Relaxed structures: P63/mmc AuSn(0001) on Fm-3m TaN(100)

3 cells of AuSn(0001) on 5 of TaN(100), with [11-20] along [001]; the film is strained by +1.2% and −2.6% in the plane and +1.0% along its normal. The learned potential PET-MAD placed the film on the substrate, for up to three pairs of terminations. DFT then relaxed up to 6 Å on each side of the interface, with the rest of the substrate held and the rest of the film rigid, and the same atoms of each slab alone.

The interface (15 Au, 30 N, 15 Sn and 30 Ta atoms), relaxed in r2SCAN+rVV10:
90
Lattice="3.1032 3.1032 0 -9.3095 6.2063 0 0 0 40.32" pbc="T T F"
N -3.381 3.003 7.072
N -0.277 3.003 7.072
N 2.826 3.003 7.072
N -6.484 6.106 7.072
N -3.381 6.106 7.072
Ta -1.831 1.448 7.433
Ta 1.273 1.448 7.433
Ta -4.934 4.551 7.433
Ta -1.831 4.551 7.433
Ta -4.934 7.654 7.433
Ta -3.341 3.025 9.358
Ta -0.238 3.025 9.358
Ta 2.865 3.025 9.358
Ta -6.444 6.128 9.358
Ta -3.341 6.128 9.358
N -1.789 1.476 9.609
N 1.314 1.476 9.609
N -4.892 4.58 9.609
N -1.789 4.58 9.609
N -4.892 7.683 9.609
N -3.404 3.011 11.613
N -0.301 3.011 11.613
N 2.802 3.011 11.613
N -6.507 6.114 11.613
N -3.404 6.114 11.613
Ta -1.844 1.462 11.824
Ta 1.259 1.462 11.824
Ta -4.947 4.565 11.824
Ta -1.844 4.565 11.824
Ta -4.947 7.668 11.824
Ta -0.083 0.112 13.812
Ta 0.01 3.074 13.822
Ta -3.214 3.221 13.842
Ta -6.258 6.194 13.799
Ta -3.108 6.273 13.803
N -1.669 1.648 14.03
N 1.567 1.568 14.026
N -1.562 4.673 14.03
N -4.692 4.758 14.068
N -4.758 7.792 14.052
N -6.407 6.138 16.002
N -0.128 0.091 16.098
N 0.021 3.042 16.066
N -3.324 3.231 16.095
N -3.143 6.213 16.117
Ta -1.743 1.692 16.248
Ta -7.746 7.731 16.225
Ta -1.577 4.561 16.252
Ta -4.825 4.803 16.271
Ta -4.85 7.696 16.307
Ta -3.114 3.068 18.337
Ta -0.137 3.233 18.303
Ta -3.277 6.335 18.341
Ta -6.187 9.279 18.317
N -1.528 1.54 18.403
N 1.409 1.6 18.353
N -4.683 4.668 18.383
N -1.711 4.79 18.396
Ta -6.186 6.351 18.35
N -4.621 7.921 18.53
Au 2.413 2.593 20.862
Au -3.094 3.398 21.112
Au -5.66 6.194 21.087
Sn -0.22 3.824 21.304
Sn -2.8 6.382 21.343
Sn -8.148 6.808 22.356
Au -2.036 4.366 23.426
Au 1.583 3.222 23.47
Au -6.57 4.853 23.464
Sn -4.523 3.537 24.792
Sn -0.621 2.37 24.872
Sn -5.786 7.48 24.873
Au 1.857 3.109 26.272
Au -2.281 4.143 26.272
Au -6.418 5.178 26.272
Sn 0.103 4.863 27.682
Sn -4.035 5.897 27.682
Sn -8.172 6.932 27.682
Au 1.856 3.108 29.096
Au -2.282 4.143 29.096
Au -6.419 5.177 29.096
Sn -0.531 2.396 30.535
Sn -4.669 3.43 30.535
Sn -5.703 7.568 30.535
Au 1.841 3.129 31.992
Au -2.296 4.163 31.992
Au -6.434 5.197 31.992
Sn 0.089 4.883 33.221
Sn -4.049 5.917 33.221
Sn -8.186 6.952 33.221

The slab of Fm-3m TaN(100) alone (30 N and 30 Ta atoms), relaxed in r2SCAN+rVV10:
60
Lattice="3.1032 3.1032 0 -9.3095 6.2063 0 0 0 25.6" pbc="T T F"
N -3.381 3.003 7.038
N -0.277 3.003 7.038
N 2.826 3.003 7.038
N -6.484 6.106 7.038
N -3.381 6.106 7.038
Ta -1.831 1.448 7.399
Ta 1.273 1.448 7.399
Ta -4.934 4.551 7.399
Ta -1.831 4.551 7.399
Ta -4.934 7.654 7.399
Ta -3.341 3.025 9.325
Ta -0.238 3.025 9.325
Ta 2.865 3.025 9.325
Ta -6.444 6.128 9.325
Ta -3.341 6.128 9.325
N -1.789 1.476 9.576
N 1.314 1.476 9.576
N -4.892 4.58 9.576
N -1.789 4.58 9.576
N -4.892 7.683 9.576
N -3.404 3.011 11.579
N -0.301 3.011 11.579
N 2.802 3.011 11.579
N -6.507 6.114 11.579
N -3.404 6.114 11.579
Ta -1.844 1.462 11.791
Ta 1.259 1.462 11.791
Ta -4.947 4.565 11.791
Ta -1.844 4.565 11.791
Ta -4.947 7.668 11.791
Ta 0.02 0.091 13.754
Ta -3.077 3.19 13.754
Ta 0.028 3.191 13.753
Ta -6.178 6.294 13.754
Ta -3.081 6.297 13.751
N -1.538 1.635 14.046
N 1.566 1.631 14.044
N -4.64 4.735 14.044
N -1.539 4.736 14.042
N -4.643 7.842 14.044
N -3.164 3.135 16.026
N -0.052 3.142 16.026
N 3.046 3.135 16.029
N -6.26 6.243 16.027
N -3.155 6.241 16.025
Ta -1.609 1.599 16.247
Ta 1.49 1.59 16.245
Ta -4.712 4.698 16.247
Ta -1.615 4.691 16.245
Ta -4.709 7.798 16.247
Ta 0.037 0.144 18.167
Ta -3.063 3.243 18.167
Ta 0.043 3.238 18.167
Ta -6.17 6.348 18.168
Ta -3.07 6.348 18.166
N -1.525 1.683 18.57
N 1.581 1.684 18.568
N -4.63 4.785 18.567
N -1.525 4.786 18.56
N -4.63 7.891 18.568

The strained slab of P63/mmc AuSn(0001) alone (15 Au and 15 Sn atoms), relaxed in r2SCAN+rVV10:
30
Lattice="3.1032 3.1032 0 -9.3095 6.2063 0 0 0 25.92" pbc="T T F"
Sn 1.057 3.241 6.436
Au -6.303 7.546 6.571
Sn -1.946 6.36 7.487
Au -0.822 2.01 7.988
Au -4.534 5.847 7.953
Sn -8.123 6.263 8.133
Au -0.38 4.663 8.876
Au 1.62 2.683 9.502
Au -6.481 4.671 9.616
Sn -5.95 7.194 10.846
Sn -0.92 2.129 10.891
Sn -1.674 5.99 10.867
Au 1.546 2.778 12.325
Au -2.592 3.812 12.325
Au -6.73 4.846 12.325
Sn -0.208 4.532 13.735
Sn -4.346 5.566 13.735
Sn -8.483 6.6 13.735
Au 1.545 2.777 15.149
Au -2.593 3.812 15.149
Au -6.731 4.846 15.149
Sn -0.843 2.064 16.588
Sn -1.877 6.202 16.588
Sn -6.015 7.237 16.588
Au 1.53 2.797 18.045
Au -2.608 3.832 18.045
Au -6.745 4.866 18.045
Sn -0.222 4.551 19.273
Sn -4.36 5.586 19.273
Sn -8.498 6.62 19.273

The interface (15 Au, 30 N, 15 Sn and 30 Ta atoms), relaxed in r2SCAN+rVV10:
90
Lattice="3.1032 3.1032 0 -9.3095 6.2063 0 0 0 40.32" pbc="T T F"
N -3.381 3.003 6.906
N -0.277 3.003 6.906
N 2.826 3.003 6.906
N -6.484 6.106 6.906
N -3.381 6.106 6.906
Ta -1.831 1.448 7.267
Ta 1.273 1.448 7.267
Ta -4.934 4.551 7.267
Ta -1.831 4.551 7.267
Ta -4.934 7.654 7.267
Ta -3.341 3.025 9.192
Ta -0.238 3.025 9.192
Ta 2.865 3.025 9.192
Ta -6.444 6.128 9.192
Ta -3.341 6.128 9.192
N -1.789 1.476 9.443
N 1.314 1.476 9.443
N -4.892 4.58 9.443
N -1.789 4.58 9.443
N -4.892 7.683 9.443
N -3.404 3.011 11.447
N -0.301 3.011 11.447
N 2.802 3.011 11.447
N -6.507 6.114 11.447
N -3.404 6.114 11.447
Ta -1.844 1.462 11.658
Ta 1.259 1.462 11.658
Ta -4.947 4.565 11.658
Ta -1.844 4.565 11.658
Ta -4.947 7.668 11.658
Ta -3.138 3.101 13.62
Ta 0.014 3.167 13.635
Ta -3.129 6.309 13.643
Ta -0.07 0.088 13.658
Ta -6.169 6.199 13.653
N -1.564 1.641 13.899
N 1.55 1.567 13.866
N -4.621 4.693 13.894
N -1.626 4.674 13.898
N -4.714 7.842 13.879
N -3.275 3.045 15.857
N -0.032 3.095 15.922
N 2.883 3.19 15.931
N -6.165 6.165 15.898
N -3.203 6.299 15.935
Ta -1.703 1.67 16.093
Ta -4.637 4.639 16.112
Ta -1.718 4.606 16.136
Ta -7.798 7.656 16.077
Ta -4.802 7.896 16.102
Ta -3.089 3.229 18.09
Ta -6.186 9.277 18.107
N -1.63 1.506 18.225
N 1.37 1.678 18.227
Ta -0.198 3.199 18.17
Ta -3.005 6.254 18.2
Ta -6.287 6.423 18.157
N -4.656 4.844 18.267
N -4.538 7.813 18.268
N -1.54 4.782 18.399
Sn -6.374 7.323 20.939
Sn -0.904 2.641 20.979
Sn -2.317 6.495 21.033
Au 0.48 0.483 21.976
Au -0.225 5.048 22.087
Au -4.638 5.711 22.259
Sn 1.236 2.956 23.444
Sn -2.666 4.194 23.544
Sn -7.052 5.064 23.54
Au 0.51 0.666 24.932
Au -0.401 4.858 24.977
Au -4.648 5.828 25.037
Sn -1.205 2.451 26.388
Sn -2.239 6.588 26.388
Sn -6.377 7.623 26.388
Au 0.549 0.697 27.799
Au -0.485 4.835 27.799
Au -4.623 5.869 27.799
Sn 1.27 3.084 29.243
Sn -2.868 4.118 29.243
Sn -7.005 5.153 29.243
Au 0.543 0.708 30.615
Au -0.491 4.846 30.615
Au -4.628 5.88 30.615
Sn -1.204 2.443 32.258
Sn -2.239 6.58 32.258
Sn -6.376 7.615 32.258
Au 0.552 0.681 33.447
Au -0.482 4.819 33.447
Au -4.62 5.853 33.447

The strained slab of P63/mmc AuSn(0001) alone (15 Au and 15 Sn atoms), relaxed in r2SCAN+rVV10:
30
Lattice="3.1032 3.1032 0 -9.3095 6.2063 0 0 0 25.6" pbc="T T F"
Sn -1.268 2.311 6.504
Sn -2.302 6.449 6.504
Sn -6.439 7.484 6.504
Au 0.494 0.544 7.766
Au -0.541 4.681 7.766
Au -4.679 5.715 7.766
Sn 1.207 2.913 9.181
Sn -2.932 3.947 9.181
Sn -7.069 4.982 9.181
Au 0.477 0.537 10.644
Au -0.558 4.674 10.644
Au -4.695 5.708 10.644
Sn -1.273 2.289 12.04
Sn -2.307 6.427 12.04
Sn -6.445 7.461 12.04
Au 0.481 0.536 13.451
Au -0.554 4.673 13.451
Au -4.691 5.708 13.451
Sn 1.202 2.923 14.895
Sn -2.936 3.957 14.895
Sn -7.074 4.991 14.895
Au 0.475 0.547 16.266
Au -0.559 4.684 16.266
Au -4.697 5.719 16.266
Sn -1.273 2.281 17.909
Sn -2.307 6.419 17.909
Sn -6.445 7.453 17.909
Au 0.484 0.52 19.099
Au -0.551 4.657 19.099
Au -4.688 5.692 19.099
